Relaxed surfaces of Pt2Bi3Te (P-3m1)

Miller indices refer to the conventional cell with roughly a = 8.2 Å, c = 5.6 Å. A slab's termination, or an adsorbate's site, needn't be the most stable one. Unless it was free, the lattice is the bulk crystal's, which may come from another functional.

A (0001) slab with S added as an adsorbate (Bi12Pt8STe4), relaxed in r2SCAN with the first 12 atoms held:
25
Lattice="8.1211 0 0 -4.0605 7.0331 0 0 0 22.9935" pbc="T T F"
Bi 0 2.368 5.946
Bi -2.01 5.849 5.946
Bi 2.01 5.849 5.946
Te 4.061 2.344 6.234
Pt 0 0 7.317
Pt -2.02 3.523 7.47
Pt 2.02 3.523 7.47
Pt 0 7.021 7.47
Te 0 4.689 8.696
Bi 1.954 1.128 8.909
Bi 6.167 1.128 8.909
Bi 4.061 4.777 8.909
Bi 0 2.231 11.54
Bi -2.094 5.833 11.544
Bi 2.094 5.833 11.544
Te 4.061 2.308 11.872
Pt 0 6.952 13.038
Pt -2.006 3.493 13.08
Pt 2.006 3.493 13.08
Pt 4.061 6.965 13.064
Te 0 4.692 14.322
Bi 4.061 4.662 14.535
Bi 1.797 1.224 14.687
Bi 6.324 1.224 14.687
S 0 1.689 16.506

A (0001) slab with S added as an adsorbate (Bi12Pt8STe4), relaxed in r2SCAN with the first 12 atoms held:
25
Lattice="8.1211 0 0 -4.0605 7.0331 0 0 0 22.9935" pbc="T T F"
Bi 0 2.368 5.946
Bi -2.01 5.849 5.946
Bi 2.01 5.849 5.946
Te 4.061 2.344 6.234
Pt 0 0 7.317
Pt -2.02 3.523 7.47
Pt 2.02 3.523 7.47
Pt 0 7.021 7.47
Te 0 4.689 8.696
Bi 1.954 1.128 8.909
Bi 6.167 1.128 8.909
Bi 4.061 4.777 8.909
Bi 0 2.189 11.552
Bi -2.165 5.939 11.552
Bi 2.165 5.939 11.552
Te 4.061 2.344 11.727
Pt -1.999 3.535 12.948
Pt 1.999 3.535 12.948
Pt 0 6.997 12.948
Pt 0 0 13.266
Te 0 4.689 14.207
Bi 2.192 1.265 14.549
Bi 5.929 1.265 14.549
Bi 4.061 4.502 14.549
S 0 0 15.73

A (0001) slab with S added as an adsorbate (Bi12Pt8STe4), relaxed in r2SCAN with the first 12 atoms held:
25
Lattice="8.1211 0 0 -4.0605 7.0331 0 0 0 22.9935" pbc="T T F"
Bi 0 2.368 5.946
Bi -2.01 5.849 5.946
Bi 2.01 5.849 5.946
Te 4.061 2.344 6.234
Pt 0 0 7.317
Pt -2.02 3.523 7.47
Pt 2.02 3.523 7.47
Pt 0 7.021 7.47
Te 0 4.689 8.696
Bi 1.954 1.128 8.909
Bi 6.167 1.128 8.909
Bi 4.061 4.777 8.909
Bi 0 2.376 11.518
Bi -2.003 5.845 11.518
Bi 2.003 5.845 11.518
Te 4.061 2.344 12
Pt 0 0 12.784
Pt -1.964 3.555 13.193
Pt 1.964 3.555 13.193
Pt 0 6.957 13.193
Bi 1.858 1.073 14.522
Bi 6.263 1.073 14.522
Te 0 4.689 14.49
Bi 4.061 4.887 14.522
S 0 0 16.332
